Relaxed structures from a DFT study of a free-standing (-111) film of 5 cation layers cut from monoclinic (P21/c) HfO2; at -1.5% biaxial strain, bare

They can include metastable forms, forms that only their symmetry keeps from distorting, and reference structures, such as a clean host or a free molecule. Many lattices were held, and may come from another functional. Learned potentials proposed many of the starting structures, and made any amorphous part.

A bulk crystal (HfO2), relaxed in r2SCAN+rVV10 with the lattice of the film's plane held:
{"group": "P-1", "cell": {"a": 5.052, "b": 5.164, "c": 5.2, "alpha": 89.02, "beta": 80.02, "gamma": 88.87}, "sites": [["Hf", "2i", 0.2772, 0.5402, 0.2931], ["Hf", "2i", 0.2785, 0.9569, 0.7917], ["O", "2i", 0.0778, 0.6488, 0.673], ["O", "2i", 0.0788, 0.8521, 0.1722], ["O", "2i", 0.442, 0.2597, 0.0153], ["O", "2i", 0.447, 0.2409, 0.5175]]}

A film (20 Hf and 40 O atoms), relaxed in r2SCAN+rVV10:
60
Lattice="6.5924 0 0 3.1729 6.4109 0 0 0 29.2" pbc="T T F"
O 8.283 4.374 7.015
O 5.397 3.531 7.426
O 0.252 0.224 7.543
O 3.275 2.341 7.835
Hf 3.446 4.442 7.899
Hf 5.248 1.604 8.178
O 3.921 0.037 8.283
Hf 1.996 0.904 8.474
Hf 6.97 4.417 8.472
O 7.146 2.318 8.971
O 4.999 5.347 9.195
O 2.3 4.461 9.537
O 4.966 1.963 10.146
O 2.274 1.212 10.526
O 6.714 4.227 10.771
O 0.12 0.077 11.147
Hf 6.908 2.103 11.088
Hf 5.227 5.599 11.324
Hf 8.621 4.951 11.517
O 3.963 4.083 11.738
Hf 3.74 2.076 11.798
O 7.141 6.355 12.084
O 1.8 2.952 12.331
O 5.656 2.142 12.689
O 4.986 6.11 13.335
O 8.855 5.267 13.704
O 3.508 1.882 13.948
O 6.698 4.136 14.303
Hf 6.9 6.15 14.253
Hf 2.035 3.288 14.511
Hf 5.435 2.604 14.688
O 7.364 1.757 14.896
Hf 3.743 6.154 14.945
O 3.961 4.011 15.251
O 5.207 0.625 15.494
O 5.657 6.195 15.863
O 8.406 3.75 16.51
O 5.669 2.939 16.868
O 3.502 5.948 17.114
Hf 3.729 3.815 17.4
O 3.507 1.809 17.463
Hf 5.442 0.941 17.681
Hf 2.243 0.293 17.875
Hf 7.154 3.789 18.111
O 7.348 5.815 18.05
O 7.348 1.665 18.428
O 5.195 4.679 18.673
O 2.503 3.931 19.053
O 5.17 1.426 19.662
O 2.47 0.543 20.004
O 6.915 3.572 20.228
Hf 7.091 1.473 20.729
Hf 5.473 4.986 20.725
O 3.549 5.852 20.923
Hf 2.221 4.286 21.022
Hf 4.023 1.446 21.3
O 4.194 3.547 21.36
O 7.217 5.666 21.657
O 2.072 2.359 21.774
O 5.777 1.517 22.185
